Relaxed structures: Sn(100) on N-ended TaN(0001) (tungsten carbide structure)

The metal film is strained to fit the substrate, and the learned potential PET-MAD placed it. DFT then relaxed the substrate's upper half and the film's two nearest planes, with the rest of the film rigid.

The strained film alone (40 Sn atoms), relaxed in r2SCAN+rVV10:
40
Lattice="-2.9298 -5.0746 0 13.1842 -7.6119 0 0 0 29.1398" pbc="T T F"
Sn 8.585 -9.56 14.509
Sn 0.672 -4.996 14.475
Sn 5.9 -8.043 14.58
Sn 3.29 -6.514 14.6
Sn -1.985 -3.479 14.595
Sn 12.415 -8.406 14.92
Sn 9.797 -6.868 14.863
Sn 7.161 -5.393 14.885
Sn 4.537 -3.843 14.874
Sn 1.897 -2.322 14.894
Sn 8.98 -9.807 17.447
Sn 1.059 -5.25 17.431
Sn 6.339 -8.294 17.502
Sn 3.71 -6.78 17.521
Sn -1.568 -3.732 17.506
Sn 11.025 -7.602 17.627
Sn 8.388 -6.091 17.64
Sn 5.753 -4.576 17.611
Sn 3.119 -3.055 17.593
Sn 0.475 -1.529 17.644
Sn 11.103 -11.037 20.548
Sn 8.466 -9.514 20.548
Sn 11.909 -8.119 20.548
Sn 5.829 -7.992 20.548
Sn 9.272 -6.596 20.548
Sn 3.192 -6.469 20.548
Sn 6.635 -5.074 20.548
Sn 0.556 -4.947 20.548
Sn 3.998 -3.551 20.548
Sn 1.361 -2.029 20.548
Sn 9.125 -9.895 23.481
Sn 6.489 -8.372 23.481
Sn 11.249 -7.738 23.481
Sn 3.852 -6.85 23.481
Sn 8.613 -6.216 23.481
Sn 1.215 -5.327 23.481
Sn 5.976 -4.693 23.481
Sn -1.422 -3.805 23.481
Sn 3.339 -3.171 23.481
Sn 0.702 -1.649 23.481

The substrate's slab alone (36 N and 36 Ta atoms), relaxed in r2SCAN+rVV10:
72
Lattice="-2.9298 -5.0746 0 13.1842 -7.6119 0 0 0 29.1398" pbc="T T F"
Ta 8.794 -10.152 5.5
Ta 4.399 -7.615 5.5
Ta 7.329 -7.615 5.5
Ta 10.259 -7.615 5.5
Ta 0.005 -5.078 5.5
Ta 2.934 -5.078 5.5
Ta 5.864 -5.078 5.5
Ta 8.794 -5.078 5.5
Ta -1.46 -2.54 5.5
Ta 1.469 -2.54 5.5
Ta 4.399 -2.54 5.5
Ta 0.005 -0.003 5.5
N 10.254 -10.994 6.962
N 5.859 -8.457 6.962
N 8.789 -8.457 6.962
N 11.719 -8.457 6.962
N 1.465 -5.92 6.962
N 4.394 -5.92 6.962
N 7.324 -5.92 6.962
N 10.254 -5.92 6.962
N 0 -3.382 6.962
N 2.929 -3.382 6.962
N 5.859 -3.382 6.962
N 1.465 -0.845 6.962
Ta 8.79 -10.149 8.377
Ta 4.395 -7.612 8.377
Ta 7.325 -7.612 8.377
Ta 10.254 -7.612 8.377
Ta 0 -5.075 8.377
Ta 2.93 -5.075 8.377
Ta 5.86 -5.075 8.377
Ta 8.79 -5.075 8.377
Ta -1.465 -2.537 8.377
Ta 1.465 -2.537 8.377
Ta 4.395 -2.537 8.377
Ta 0 0 8.377
N 10.254 -10.995 9.773
N 5.86 -8.457 9.773
N 8.789 -8.457 9.773
N 11.719 -8.457 9.773
N 1.465 -5.92 9.773
N 4.395 -5.92 9.773
N 7.325 -5.92 9.773
N 10.254 -5.92 9.773
N 0 -3.383 9.773
N 2.93 -3.383 9.773
N 5.86 -3.383 9.773
N 1.465 -0.846 9.773
Ta 10.253 -12.684 11.346
Ta 5.858 -10.147 11.346
Ta 8.788 -10.147 11.346
Ta 11.718 -10.147 11.346
Ta 1.464 -7.61 11.346
Ta 4.394 -7.61 11.346
Ta 7.323 -7.61 11.346
Ta 10.253 -7.61 11.346
Ta -0.001 -5.072 11.346
Ta 2.929 -5.072 11.346
Ta 5.858 -5.072 11.346
Ta 1.464 -2.535 11.346
N 7.321 -10.991 12.383
N 10.25 -10.991 12.383
N 2.926 -8.454 12.383
N 5.856 -8.454 12.383
N 8.786 -8.454 12.383
N 11.715 -8.454 12.383
N -1.469 -5.916 12.383
N 1.461 -5.916 12.383
N 4.391 -5.916 12.383
N 7.321 -5.916 12.383
N -0.004 -3.379 12.383
N 2.926 -3.379 12.383

The strained film alone (40 Sn atoms), relaxed in r2SCAN+rVV10:
40
Lattice="-2.9298 -5.0746 0 13.1842 -7.6119 0 0 0 29.1398" pbc="T T F"
Sn 10.844 -10.797 14.79
Sn 8.207 -9.274 14.79
Sn 12.335 -8.275 14.797
Sn 5.57 -7.752 14.79
Sn 9.698 -6.753 14.797
Sn 2.933 -6.23 14.79
Sn 7.061 -5.23 14.797
Sn 0.296 -4.707 14.79
Sn 4.424 -3.708 14.797
Sn 1.788 -2.185 14.797
Sn 9.364 -9.944 17.536
Sn 6.727 -8.422 17.536
Sn 11.157 -7.596 17.538
Sn 4.09 -6.9 17.536
Sn 8.52 -6.074 17.538
Sn 1.453 -5.377 17.536
Sn 5.883 -4.552 17.538
Sn -1.184 -3.855 17.536
Sn 3.246 -3.029 17.538
Sn 0.609 -1.507 17.538
Sn 11.182 -10.994 20.525
Sn 8.546 -9.471 20.525
Sn 11.988 -8.076 20.525
Sn 5.909 -7.949 20.525
Sn 9.351 -6.553 20.525
Sn 3.272 -6.426 20.525
Sn 6.714 -5.031 20.525
Sn 0.635 -4.904 20.525
Sn 4.078 -3.509 20.525
Sn 1.441 -1.986 20.525
Sn 9.205 -9.852 23.459
Sn 6.568 -8.33 23.459
Sn 11.329 -7.695 23.459
Sn 3.931 -6.807 23.459
Sn 8.692 -6.173 23.459
Sn 1.294 -5.285 23.459
Sn 6.055 -4.651 23.459
Sn -1.343 -3.762 23.459
Sn 3.418 -3.128 23.459
Sn 0.781 -1.606 23.459
